Relaxed structures: Fm-3m Cs2TeBr6(111) on F-43m AlP(111)A

1 cell of Cs2TeBr6(111) on 4 of AlP(111)A, with [1-10] along [10-1]; the film is strained by +0.4% and +0.4% in the plane and −0.1% along its normal. The learned potential PET-MAD placed the film on the substrate, for up to three pairs of terminations. DFT then relaxed up to 6 Å on each side of the interface, with the rest of the substrate held and the rest of the film rigid, and the same atoms of each slab alone.

The interface (28 Al, 18 Br, 6 Cs, 28 P and 3 Te atoms), relaxed in r2SCAN+rVV10:
83
Lattice="7.7267 0 0 3.8633 6.6915 0 0 0 51.84" pbc="T T F"
Al 1.931 1.122 6.611
P 9.656 5.578 7.34
P 3.769 2.178 7.51
P 7.817 2.179 7.506
P 5.795 5.691 7.507
Al 5.792 3.353 8.029
Al 9.657 3.514 8.385
Al 7.87 6.611 8.386
Al 11.445 6.611 8.384
P 5.795 3.346 10.498
P 9.659 3.352 10.724
P 7.732 6.688 10.725
P 11.585 6.688 10.724
Al 1.932 1.115 11.448
Al 5.795 1.115 11.448
Al 3.863 4.461 11.448
Al 7.727 4.461 11.448
P 1.932 1.115 13.814
P 5.795 1.115 13.814
P 3.863 4.461 13.814
P 7.727 4.461 13.814
Al 3.863 2.231 14.602
Al 7.727 2.231 14.602
Al 5.795 5.576 14.602
Al 9.658 5.576 14.602
P 3.863 2.231 16.968
P 7.727 2.231 16.968
P 5.795 5.576 16.968
P 9.658 5.576 16.968
Al 0 0 17.757
Al 3.863 0 17.757
Al 1.932 3.346 17.757
Al 5.795 3.346 17.757
P 0 0 20.122
P 3.863 0 20.122
P 1.932 3.346 20.122
P 5.795 3.346 20.122
Al 1.932 1.115 20.911
Al 5.795 1.115 20.911
Al 3.863 4.461 20.911
Al 7.727 4.461 20.911
P 1.924 1.11 23.277
P 5.802 1.111 23.277
P 3.864 4.467 23.277
P 7.728 4.461 23.284
Al 3.863 2.229 24.028
Al 7.726 2.226 24.106
Al 5.792 5.576 24.105
Al 9.663 5.578 24.108
P 3.86 2.226 26.425
P 7.729 2.062 26.466
P 5.652 5.659 26.466
P 9.813 5.663 26.463
Al 5.874 3.389 26.869
Al 9.572 3.401 26.876
Al 7.733 6.585 26.876
Cs 3.869 6.691 29.413
Br 5.891 3.397 29.503
Br 9.547 3.423 29.494
Br 7.74 6.549 29.493
Te 3.868 2.228 31.1
Br 1.933 1.112 32.595
Br 5.828 1.067 32.594
Br 3.846 4.507 32.596
Cs 7.722 4.452 32.69
Cs 3.871 2.229 35.748
Br 7.729 2.245 35.736
Br 5.822 5.576 35.732
Br 9.653 5.559 35.733
Te 7.733 4.46 37.307
Br 9.644 3.344 38.882
Br 5.814 3.359 38.88
Cs 3.87 6.689 38.867
Br 7.74 6.673 38.882
Br 1.913 1.095 42.047
Br 5.829 1.098 42.045
Br 3.871 4.487 42.042
Cs 7.737 4.455 42.009
Te 3.871 6.687 43.652
Cs 3.879 2.227 45.011
Br 7.736 2.231 45.184
Br 5.809 5.564 45.173
Br 9.657 5.564 45.173

The strained slab of Fm-3m Cs2TeBr6(111) alone (18 Br, 6 Cs and 3 Te atoms), relaxed in r2SCAN+rVV10:
27
Lattice="7.7267 0 0 3.8633 6.6915 0 0 0 28.8" pbc="T T F"
Br 1.941 3.349 6.534
Br 5.817 3.358 6.535
Br 7.742 6.687 6.526
Cs 0.019 0 6.699
Te 3.881 2.228 8.058
Br 1.973 1.126 9.661
Br 5.786 1.13 9.667
Br 3.877 4.43 9.667
Cs 7.749 4.461 9.694
Cs 3.874 2.226 12.838
Br 7.731 2.242 12.826
Br 5.824 5.572 12.823
Br 9.655 5.556 12.823
Te 7.736 4.457 14.397
Br 9.647 3.341 15.972
Br 5.817 3.356 15.97
Cs 3.872 6.686 15.958
Br 7.742 6.67 15.972
Br 1.915 1.092 19.137
Br 5.832 1.095 19.136
Br 3.873 4.484 19.133
Cs 7.74 4.452 19.1
Te 3.874 6.684 20.743
Cs 3.882 2.223 22.102
Br 7.738 2.228 22.274
Br 5.811 5.561 22.263
Br 9.66 5.561 22.264

The interface (28 Al, 18 Br, 6 Cs, 28 P and 3 Te atoms), relaxed in r2SCAN+rVV10:
83
Lattice="7.7267 0 0 3.8633 6.6915 0 0 0 53.76" pbc="T T F"
P 3.901 2.259 6.983
P 7.685 2.257 6.982
P 5.793 5.533 6.981
Al 5.794 3.351 7.942
Al 0.399 0.234 7.974
Al 3.464 0.234 7.975
Al 1.93 2.893 7.975
P 5.795 3.35 10.32
P 9.658 3.374 10.293
P 7.748 6.683 10.294
P 11.57 6.683 10.292
Al 1.931 1.119 11.088
Al 5.796 1.139 11.081
Al 3.88 4.456 11.081
Al 7.71 4.455 11.081
P 1.932 1.115 13.454
P 5.795 1.115 13.454
P 3.863 4.461 13.454
P 7.727 4.461 13.454
Al 3.863 2.231 14.243
Al 7.727 2.231 14.243
Al 5.795 5.576 14.243
Al 9.658 5.576 14.243
P 3.863 2.231 16.608
P 7.727 2.231 16.608
P 5.795 5.576 16.608
P 9.658 5.576 16.608
Al 0 0 17.397
Al 3.863 0 17.397
Al 1.932 3.346 17.397
Al 5.795 3.346 17.397
P 0 0 19.763
P 3.863 0 19.763
P 1.932 3.346 19.763
P 5.795 3.346 19.763
Al 1.932 1.115 20.551
Al 5.795 1.115 20.551
Al 3.863 4.461 20.551
Al 7.727 4.461 20.551
P 5.786 1.156 22.904
P 3.894 4.424 22.915
P 7.676 4.434 22.916
P 1.928 1.11 22.95
Al 9.647 5.571 23.464
Al 3.85 2.208 23.797
Al 7.727 2.214 23.777
Al 5.781 5.585 23.789
P 9.877 5.671 25.742
P 3.887 2.192 26.225
P 7.759 2.235 26.166
P 5.837 5.578 26.192
Al 9.68 3.506 26.778
Al 7.938 6.54 26.771
Al 5.832 3.345 26.94
Al 0.056 0.012 27.165
P 9.702 5.418 28.244
Br 1.053 0.82 29.24
Br 5.746 3.393 29.261
Br 10.077 4.9 30.701
Cs 3.911 0.811 31.298
Te 8.204 3.088 32.107
Br 6.702 1.492 33.521
Br 8.625 4.647 34.057
Cs 4.782 4.653 34.336
Br 2.834 1.249 34.434
Br 4.944 2.267 37.33
Cs 8.813 2.251 37.342
Br 6.868 5.581 37.327
Br 10.764 5.597 37.327
Te 4.949 4.482 38.901
Br 1.092 0.003 40.476
Cs 4.948 0.019 40.462
Br 3.03 3.381 40.474
Br 6.859 3.366 40.476
Br 3.044 1.12 43.639
Br 6.855 1.117 43.641
Cs 4.952 4.477 43.603
Br 8.813 4.509 43.636
Te 4.95 0.017 45.247
Cs 8.821 2.248 46.606
Br 4.951 2.253 46.778
Br 6.873 5.586 46.768
Br 10.751 5.586 46.767
